Relaxed crystal structures

CaLaFeVO6 (Pc), relaxed in r2SCAN:
{"group": "Pc", "cell": {"a": 5.42, "b": 5.47, "c": 9.462, "beta": 125.25}, "sites": [["Ca", "2a", 0, 0.2074, 0], ["La", "2a", 0.4918, 0.2782, 0.5018], ["Fe", "2a", 0.2456, 0.2506, 0.7521], ["V", "2a", 0.743, 0.2511, 0.2498], ["O", "2a", 0.0482, 0.0423, 0.2823], ["O", "2a", 0.4284, 0.4486, 0.2135], ["O", "2a", 0.4984, 0.0326, 0.7169], ["O", "2a", 0.5729, 0.2626, 0.0057], ["O", "2a", 0.9261, 0.2339, 0.4959], ["O", "2a", 0.9893, 0.4653, 0.7905]]}

CaLaNiFeO6 (Pc), relaxed in r2SCAN:
{"group": "Pc", "cell": {"a": 5.381, "b": 5.372, "c": 9.291, "beta": 125.3}, "sites": [["Ca", "2a", 0, 0.2154, 0], ["La", "2a", 0.4905, 0.2709, 0.5005], ["Ni", "2a", 0.7428, 0.2519, 0.2498], ["Fe", "2a", 0.2436, 0.2499, 0.7507], ["O", "2a", 0.0044, 0.4608, 0.7859], ["O", "2a", 0.0548, 0.0198, 0.2797], ["O", "2a", 0.417, 0.4751, 0.2143], ["O", "2a", 0.4819, 0.0304, 0.7211], ["O", "2a", 0.5541, 0.256, 0.9929], ["O", "2a", 0.9451, 0.2393, 0.5072]]}

Ca3NdMn4O12 (Pm), relaxed in r2SCAN:
{"group": "Pm", "cell": {"a": 5.311, "b": 7.518, "c": 5.337, "beta": 90.04}, "sites": [["Ca", "1a", 0, 0, 0], ["Ca", "1a", 0.4849, 0, 0.4972], ["Ca", "1b", 0.5003, 0.5, 0.4259], ["Nd", "1b", 0.9868, 0.5, 0.9291], ["Mn", "2c", 0.4924, 0.2458, 0.9625], ["Mn", "2c", 0.9932, 0.2461, 0.4616], ["O", "1a", 0.5637, 0, 0.9423], ["O", "1a", 0.9207, 0, 0.4523], ["O", "1b", 0.0619, 0.5, 0.4665], ["O", "1b", 0.431, 0.5, 0.977], ["O", "2c", 0.2043, 0.2168, 0.7505], ["O", "2c", 0.2771, 0.2125, 0.2465], ["O", "2c", 0.7113, 0.2908, 0.6807], ["O", "2c", 0.7766, 0.2823, 0.1791]]}

Ca2Nd2NiMnO8 (Cmme), relaxed in r2SCAN:
{"group": "Cmme", "cell": {"a": 7.589, "b": 7.594, "c": 11.913}, "sites": [["Ca", "8m", 0, 0.0121, 0.3654], ["Nd", "8n", 0.2385, 0.25, 0.8539], ["Ni", "4c", 0, 0, 0], ["Mn", "4f", 0.25, 0.25, 0.5], ["O", "4a", 0.25, 0, 0], ["O", "4b", 0.25, 0, 0.5], ["O", "4g", 0, 0.25, 0.0223], ["O", "4g", 0, 0.25, 0.5195], ["O", "8m", 0, 0.0364, 0.8223], ["O", "8n", 0.2172, 0.25, 0.3374]]}

Ca2Nd2NiMnO8 (P21), relaxed in r2SCAN:
{"group": "P2_1", "cell": {"a": 5.415, "b": 5.338, "c": 11.93, "beta": 90.21}, "sites": [["Ni", "2a", 0.0012, 0, 0.2515], ["Mn", "2a", 0.5019, 0.4999, 0.2482], ["Ca", "2a", -0.0105, 0.0146, 0.6063], ["Nd", "2a", 0.0093, 0.9907, 0.8873], ["Nd", "2a", 0.5177, 0.495, 0.6115], ["Ca", "2a", 0.4819, 0.5068, 0.8931], ["O", "2a", 0.261, 0.254, 0.2439], ["O", "2a", 0.7456, 0.2584, 0.2686], ["O", "2a", 0.7428, 0.7461, 0.255], ["O", "2a", 0.2619, 0.7468, 0.2309], ["O", "2a", 0.0498, 0.9728, 0.4225], ["O", "2a", -0.0416, 0.0256, 0.0757], ["O", "2a", 0.4635, 0.5192, 0.4157], ["O", "2a", 0.5381, 0.4784, 0.0862]]}

Ca2Co3O8 (C2/m), relaxed in r2SCAN:
{"group": "C2/m", "cell": {"a": 10.888, "b": 5.719, "c": 4.891, "beta": 109.51}, "sites": [["Ca", "4i", 0.2737, 0, 0.8266], ["Co", "2a", 0, 0, 0], ["Co", "4h", 0, 0.2564, 0.5], ["O", "4i", 0.0958, 0, 0.403], ["O", "4i", 0.3986, 0, 0.537], ["O", "8j", 0.0969, 0.2226, 0.8895]]}

Ca2Mn3O8 (C2/m), relaxed in r2SCAN:
{"group": "C2/m", "cell": {"a": 11.008, "b": 5.823, "c": 4.933, "beta": 109.64}, "sites": [["Ca", "4i", 0.2753, 0, 0.8338], ["Mn", "2a", 0, 0, 0], ["Mn", "4h", 0, 0.2598, 0.5], ["O", "4i", 0.0962, 0, 0.4016], ["O", "4i", 0.3971, 0, 0.5397], ["O", "8j", 0.1001, 0.2222, 0.8909]]}

Ca2MnO4 (I41/acd), relaxed in r2SCAN:
{"group": "I4_1/acd", "origin": 2, "cell": {"a": 5.16, "c": 24.114}, "sites": [["Mn", "8a", 0, 0.25, 0.375], ["Ca", "16d", 0, 0.25, 0.5508], ["O", "16d", 0, 0.25, 0.4555], ["O", "16f", 0.2073, 0.4573, 0.125]]}
